Relaxed structures from a DFT study of interstitial H near the interface of amorphous HfO2 on amorphous In3GaZn2O8

They can include metastable forms and reference structures, such as a clean host or a free molecule. Learned potentials proposed many of the starting structures, and made any amorphous part.

A periodic cell (Ga20HHf80In60O320Zn40, charge -1), relaxed in HSE06:
521
Lattice="11 11 0 -11 11 0 0 0 26.6804" pbc="T T T"
O 4.357 5.841 0.333
In 1.73 9.27 0.261
O 4.354 16.785 0.317
In 1.728 20.242 0.272
O -5.947 11.043 0.545
O 5.042 11.075 0.558
O -7.509 8.291 0.718
O 3.49 8.325 0.728
Ga 0.838 4.088 0.765
Ga 0.823 15.096 0.75
O -0.475 5.413 0.923
In -1.375 12.858 0.941
In -1.346 1.837 0.961
O -0.488 16.413 0.953
O 0.431 7.798 1.119
Zn -5.939 12.895 1.113
Zn 5.064 12.931 1.135
O 0.426 18.787 1.127
O -3.956 5.325 1.423
Zn -4.084 7.414 1.42
Zn 6.912 7.429 1.423
O -3.963 16.346 1.429
O -3.563 9.681 1.476
O 7.429 9.694 1.47
O -2.128 7.372 1.56
O -2.134 18.381 1.594
In -1.386 9.422 1.787
In -1.386 20.414 1.799
O 0.614 2.599 1.923
O 0.698 10.232 1.892
In -9.091 11.943 1.93
In 1.894 11.967 1.942
O 0.598 13.613 1.918
O 0.698 21.219 1.904
O 1.954 5.085 1.968
In -6.143 9.526 1.962
In 4.852 9.552 1.968
O 1.951 16.079 1.963
In 3.666 6.561 2.117
In 3.665 17.537 2.094
In -2.091 5.287 2.346
Zn -3.784 11.432 2.288
Zn 7.216 11.439 2.293
Ga 0.74 6.474 2.404
O -7.441 13.159 2.445
Zn -5.076 15.143 2.38
In -2.108 16.29 2.364
Ga 0.738 17.463 2.416
O -1.762 11.437 2.476
O 9.238 11.427 2.49
O 3.557 13.174 2.452
O -4.556 13.298 2.513
O 6.459 13.314 2.521
Zn 5.964 15.164 2.467
O -1.815 3.225 2.769
O -5.615 7.634 2.756
O 5.384 7.659 2.764
O -1.834 14.228 2.774
O -7.887 10.412 2.926
O 3.104 10.432 2.931
Zn 3.033 3.837 3.266
O 2.118 7.379 3.274
Zn 3.02 14.844 3.273
O 2.126 18.368 3.271
O 4.616 5.053 3.423
O 4.608 16.054 3.444
O -5.234 10.717 3.547
O 5.764 10.736 3.553
O -0.506 5.998 3.656
In 1.516 9.272 3.686
O -0.502 16.983 3.673
In 1.524 20.258 3.693
O -0.757 9.118 3.879
Zn -6.796 11.85 3.855
Zn 4.197 11.863 3.861
O -0.749 20.108 3.891
In 0.012 3.345 4.006
Zn 7.786 13.449 3.977
Zn -3.244 13.457 3.97
In -0.003 14.363 4.004
O -3.109 5.631 4.233
O 0.653 1.279 4.321
O 0.654 12.291 4.31
O -3.104 16.64 4.253
In -1.075 11.139 4.516
In 9.93 11.121 4.532
O 1.853 4.003 4.749
In -5.25 6.592 4.664
In 5.763 6.583 4.657
In -1.781 7.404 4.658
In -1.778 18.4 4.67
O 1.842 15.007 4.757
O -3.738 8.105 4.866
O 7.264 8.109 4.866
O -3.009 11.689 4.94
O 7.999 11.684 4.946
In -4.384 9.946 5.317
In 6.61 9.945 5.318
O -7.543 12.304 5.518
O 3.448 12.319 5.522
O -1.205 3.67 5.632
O -1.207 14.671 5.642
O 3.815 6.905 5.662
O -9.175 9.302 5.743
O 1.82 9.306 5.735
O -3.945 14.101 5.688
O 7.06 14.097 5.684
O 3.813 17.905 5.675
Ga -2.917 4.658 5.847
Ga -2.917 15.656 5.858
In 2.594 5.26 6.221
In 2.588 16.26 6.228
O -4.69 5.517 6.345
O -6.276 9.7 6.32
O 4.714 9.707 6.311
In -9.484 12.083 6.262
In 1.506 12.099 6.26
O -4.693 16.52 6.352
O -1.118 7.907 6.543
Ga -7.671 8.467 6.512
Ga 3.325 8.467 6.499
O -0.378 11.018 6.524
O 10.629 11.001 6.534
O -1.117 18.901 6.557
Ga -6.754 11.393 6.926
Ga 4.235 11.395 6.924
Zn -5.501 14.591 6.878
Zn 5.499 14.589 6.871
Zn 0.292 9.158 6.969
In -3.393 12.425 6.951
In 7.605 12.418 6.953
Zn 0.3 20.142 6.982
O -3.58 10.36 7.198
O 7.415 10.354 7.199
O -2.193 5.288 7.446
O -5.447 12.567 7.404
O 5.549 12.565 7.398
O 3.828 4.258 7.493
O 1.005 5.487 7.476
O 3.829 15.256 7.491
O -2.198 16.288 7.46
O 1.003 16.488 7.487
In -0.436 3.944 7.66
In -0.442 14.948 7.671
O 0.837 2.221 7.915
Ga -1.867 7.022 7.928
O -8.279 11.257 7.917
O 2.712 11.261 7.917
O 0.831 13.226 7.922
Ga -1.871 18.021 7.942
O -1.932 2.287 8.061
O -1.937 13.295 8.069
Zn -4.651 6.034 8.17
O 2.791 8.094 8.224
Zn -4.657 17.042 8.175
O 2.791 19.088 8.235
In -0.723 11.561 8.569
In 10.286 11.551 8.569
O -3.478 7.533 8.722
O 7.519 7.537 8.735
O -4.676 15.07 8.809
O 6.326 15.06 8.802
O 0.452 9.75 8.853
O 0.462 20.737 8.867
Zn 1.463 6.699 8.968
Zn 1.455 17.694 8.983
In -3.984 9.633 9.076
In 7.017 9.639 9.082
O -0.606 6.997 9.274
O -0.617 17.99 9.291
Zn -5.582 12.306 9.426
Zn 5.417 12.304 9.417
Zn -8.886 12.905 9.363
Zn 2.11 12.901 9.365
In 4.296 4.443 9.544
In -8.399 9.755 9.527
In 2.594 9.753 9.527
In 4.296 15.438 9.541
O -5.982 10.374 9.56
O 5.012 10.373 9.564
In -2.987 3.331 9.741
O -1.986 10.025 9.724
O 9.021 10.014 9.728
O 7.285 12.229 9.719
O -3.715 12.25 9.732
O -0.98 4.202 9.778
O -5.745 6.392 9.827
O 5.255 6.399 9.836
In -2.995 14.34 9.759
O -0.985 15.206 9.796
O -7.027 13.433 9.886
O 3.971 13.429 9.882
O 2.648 5.629 10.231
Ga -0.523 8.779 10.241
O 2.646 16.617 10.237
Ga -0.521 19.771 10.255
O -0.589 1.167 10.518
O -0.601 12.179 10.522
O 1.312 8.023 10.68
O -8.699 11.416 10.742
O 2.297 11.415 10.745
O 1.297 18.99 10.699
Ga -1.223 5.872 10.752
Ga -1.226 16.872 10.78
In -4.016 7.023 10.986
In 6.984 7.028 10.995
In 3.759 7.146 11.147
O -4.36 9.044 11.145
In 3.757 18.136 11.141
O 1.635 2.934 11.162
O -3.011 5.235 11.152
O 6.64 9.051 11.156
O 1.626 13.927 11.177
O -3.016 16.236 11.174
O -1.863 7.629 11.305
In 8.511 11.55 11.25
In -2.498 11.556 11.256
O -1.864 18.629 11.327
O -7.44 9.111 11.488
O 3.569 9.121 11.509
Ga -5.848 10.094 11.533
Ga 5.155 10.103 11.533
In -0.399 2.993 11.591
In -0.411 14 11.601
O -2.499 2.673 11.755
Zn 0.733 11.359 11.842
O -2.506 13.68 11.785
Zn -10.256 11.345 11.852
In -7.453 12.889 11.923
In 3.551 12.89 11.919
O 4.043 4.041 12.107
In 2.025 4.746 12.085
O -0.139 5.207 12.129
O -0.232 9.662 12.053
O 4.034 15.036 12.099
In 2.015 15.741 12.096
O -0.224 20.648 12.073
O -5.585 11.861 12.203
O 5.415 11.857 12.217
O -0.146 16.2 12.163
O -5.606 6.721 12.544
O 5.397 6.732 12.554
In 1.295 8.302 12.75
In 1.282 19.261 12.764
Zn -2.981 4.171 12.891
Zn -2.982 15.179 12.925
O -2.945 10.673 13.037
O 8.058 10.677 13.034
O 2.592 6.571 13.104
In -1.903 8.764 13.064
O 2.591 17.546 13.133
In -1.901 19.763 13.086
O -0.182 1.48 13.15
O -0.183 12.483 13.167
Ga 4.952 5.081 13.284
Ga 4.947 16.071 13.273
O -5.818 9.821 13.612
O -8.386 11.981 13.565
O 2.627 12.006 13.572
O 5.202 9.835 13.672
O -0.327 7.464 13.814
O 6.375 15.083 13.802
O 1.201 3.885 13.904
O 1.213 14.894 13.937
O -4.619 15.122 13.852
O -0.33 18.447 13.852
Zn -5.156 8.026 13.992
Zn 5.857 8.026 14.003
O -3.292 7.729 14.1
O 7.716 7.721 14.12
Hf -4.654 11.393 14.197
Hf 6.353 11.396 14.219
Hf -0.062 5.54 14.308
Zn -7.653 10.308 14.286
Zn 3.372 10.363 14.333
O -1.807 4.516 14.388
O -1.815 15.552 14.428
Hf -0.049 16.537 14.367
O 2.242 8.774 14.562
O 2.22 19.717 14.588
Hf 1.19 2.008 14.708
Zn -1.218 11.713 14.724
Zn 9.779 11.703 14.678
Hf 1.188 12.999 14.697
O 4.286 5.297 15.009
O 4.301 16.282 15.006
O -5.763 12.931 15.074
O 5.22 12.915 15.104
Hf 3.089 7.009 15.304
Hf 3.107 17.984 15.34
O -10.536 10.905 15.379
O 0.495 10.939 15.394
O -2.949 11.497 15.404
O 8.064 11.459 15.393
Zn -2.73 6.731 15.588
Zn -2.736 17.71 15.611
O -0.561 2.399 15.662
O 1.447 5.893 15.703
O -6.129 7.951 15.687
O 4.868 7.966 15.693
O -0.551 13.432 15.682
Hf -5.224 14.898 15.808
Hf 5.829 14.908 15.781
O 1.466 16.869 15.805
O -5.192 10.691 16.092
O -1.02 5.927 16.19
O -7.921 10.63 16.242
O 5.858 10.748 16.198
O -8.546 13.365 16.226
O 2.462 13.373 16.242
O -1.008 16.932 16.249
O 3.125 10.708 16.3
Hf -1.712 3.84 16.429
O -4.075 5.476 16.395
O 7.491 13.821 16.402
O -3.533 13.851 16.425
O -4.099 16.462 16.427
Hf -1.735 14.855 16.464
Hf -9.677 9.71 16.696
Hf 1.371 9.727 16.709
Hf -6.717 12.129 16.761
Hf 4.34 12.217 16.844
O 2.36 7.838 17.113
O 7.632 7.949 17.08
O -3.349 7.955 17.085
Hf -5.187 8.936 17.204
Hf 5.801 8.917 17.212
O 2.407 18.811 17.203
Hf 7.792 11.927 17.32
Hf -3.206 11.97 17.332
O 4.674 14.394 17.344
O -0.241 8.305 17.39
O -6.48 14.428 17.351
O -0.249 19.27 17.405
Hf 0.62 6.391 17.538
O 0.189 4.121 17.591
O 0.14 15.122 17.623
Hf 0.633 17.406 17.63
O -1.516 10.721 17.685
O 9.454 10.694 17.696
Hf 2.019 14.328 17.92
Hf 2.182 3.356 17.979
O -1.731 2.106 18.229
O -2.328 4.693 18.193
O -5.102 12.293 18.207
O -1.734 13.119 18.242
O -2.343 15.684 18.241
O 5.948 12.269 18.332
Hf -3.895 6.036 18.359
Hf -1.953 8.842 18.365
Hf -3.934 16.986 18.391
Hf -1.981 19.809 18.387
O -5.682 7.401 18.451
O 5.331 7.367 18.474
O -6.468 9.907 18.516
O 7.212 10.026 18.543
O -3.775 10.089 18.51
O -9.765 10.647 18.483
O 1.311 10.678 18.499
O -7.659 12.6 18.502
O 2.136 5.373 18.569
O 4.51 9.868 18.575
O 3.379 12.901 18.683
O 2.185 16.197 18.716
O 0.946 2.156 19.139
O 0.922 13.15 19.147
Hf -0.509 0.602 19.229
Hf -0.491 11.585 19.237
O -4.925 15.638 19.33
O 6.001 15.817 19.326
Hf -0.897 3.72 19.406
Hf -5.903 13.92 19.392
Hf 5.256 14.01 19.449
O -0.271 5.956 19.49
O -2.64 7.218 19.512
Hf -7.314 8.208 19.453
Hf -0.966 14.705 19.477
O -0.313 16.896 19.53
O -2.674 18.179 19.519
Hf 3.758 8.153 19.569
H 3.214 3.627 19.655
O 1.552 18.76 19.766
O 1.67 7.793 19.865
O -0.939 9.505 20.011
Hf 5.913 10.73 20.036
Hf -5.055 10.839 20.02
O -0.998 20.512 20.035
Hf -8.529 11.722 20.083
Hf 2.519 11.708 20.106
O -4.216 13.112 20.399
O 6.846 13.459 20.508
Hf 1.598 5.802 20.57
Hf 1.546 16.825 20.634
O -1.158 2.004 20.693
O -2.262 4.541 20.701
O 3.761 6.437 20.659
O -6.557 12.094 20.703
O 4.539 12.066 20.737
O -1.147 12.945 20.702
O 3.661 17.594 20.677
O -8.29 9.772 20.763
O 2.774 9.795 20.845
O -2.332 15.467 20.817
O -5.932 9.108 20.904
O 0.495 4.051 21.018
O 5.099 9.027 20.974
O -10.376 11.235 21.022
O 0.663 11.218 21.015
O 0.492 15.021 21.042
Hf -1.643 6.368 21.121
Hf 0.755 9.111 21.223
O 4.325 14.718 21.154
Hf -1.701 17.336 21.175
Hf 0.719 20.104 21.194
O -3.671 10.595 21.392
O 7.327 10.682 21.392
O -6.121 14.635 21.407
O -8.686 13.023 21.728
O 2.329 12.965 21.725
Hf -3.82 14.409 21.818
O 0.158 7.01 21.877
O 0.129 18.016 21.875
Hf -3.466 3.515 21.978
Hf 0.325 2.202 22.074
O -2.906 7.615 22.11
Hf 0.346 13.176 22.057
O -2.942 18.672 22.08
Hf 4.421 16.523 22.236
Hf 4.468 5.529 22.342
O -4.56 5.226 22.388
O -4.497 16.33 22.425
O 2.302 5.661 22.502
O 2.272 16.651 22.533
Hf -7.084 9.169 22.601
Hf 8.254 9.564 22.649
Hf 3.908 9.222 22.675
Hf -2.755 9.526 22.674
Hf -6.861 13.143 22.704
Hf 4.183 13.196 22.664
O -0.738 9.415 22.811
O 1.983 19.575 22.827
O -0.738 20.43 22.816
O 1.989 8.6 22.876
O -2.104 5.365 23.063
O -6.783 11.058 23.135
O -1.997 16.57 23.135
O 4.241 11.111 23.163
O -2.267 13.762 23.206
O -2.074 2.641 23.278
O -6.177 7.401 23.269
O 4.782 7.436 23.31
O -4.842 13.308 23.306
O 6.226 13.393 23.255
O 4.064 15.083 23.639
O 0.617 0.712 23.728
O 3.993 4.063 23.685
O 0.633 11.696 23.725
O 0.444 3.285 23.827
Hf -3.689 6.592 23.796
Hf 1.374 6.864 23.79
O 0.368 14.246 23.806
Hf -3.66 17.644 23.816
Hf 1.353 17.878 23.82
O -2.346 10.954 24.229
O -3.672 8.652 24.277
O 7.34 8.694 24.265
O 8.65 10.946 24.255
Hf -1.323 15.24 24.51
Hf -1.267 4.249 24.563
Hf -3.441 12.731 24.648
O -7.776 12.825 24.616
O 3.222 12.892 24.584
Hf -0.458 10.273 24.689
Hf 7.563 12.73 24.668
Hf -0.457 21.274 24.697
O -0.027 5.932 24.912
O -7.232 9.215 24.851
O 3.768 9.277 24.885
O -5.203 5.834 25
O 5.774 5.846 24.985
O 2.836 6.334 25.038
O -4.842 11.195 24.953
O 6.162 11.229 24.964
O -0.028 16.916 24.954
O 2.836 17.326 25.031
O 0.61 19.524 25.245
Hf 1.182 1.931 25.262
O 0.606 8.528 25.252
Hf -6.849 11.119 25.288
Hf 4.151 11.195 25.305
Hf 1.162 12.937 25.262
O -2.951 3.53 25.484
O -2.53 6.244 25.469
O -2.938 14.501 25.532
O -2.575 17.239 25.54
Hf 3.85 4.386 25.645
Hf -6.483 7.406 25.579
Hf 4.51 7.437 25.594
Hf 3.845 15.351 25.603
Hf -3.678 9.914 26.078
Hf 7.336 9.926 26.074
O -0.127 0.601 26.203
O -0.395 3.147 26.218
O -1.676 9.176 26.218
O -0.145 11.606 26.191
O -0.401 14.159 26.206
O -1.67 20.173 26.23
O 2.173 3.535 26.299
Zn -4.243 4.693 26.307
O 2.157 14.546 26.279
Zn -4.203 15.742 26.29
Hf -0.935 7.139 26.359
O 5.269 14.204 26.402
Hf -0.944 18.115 26.377
O 6.075 8.336 26.539
O -8.606 11.284 26.527
O 2.382 11.338 26.519
O -5.731 14.266 26.48
O -4.943 8.33 26.559
O -3.034 11.966 26.625
O 7.98 11.988 26.634
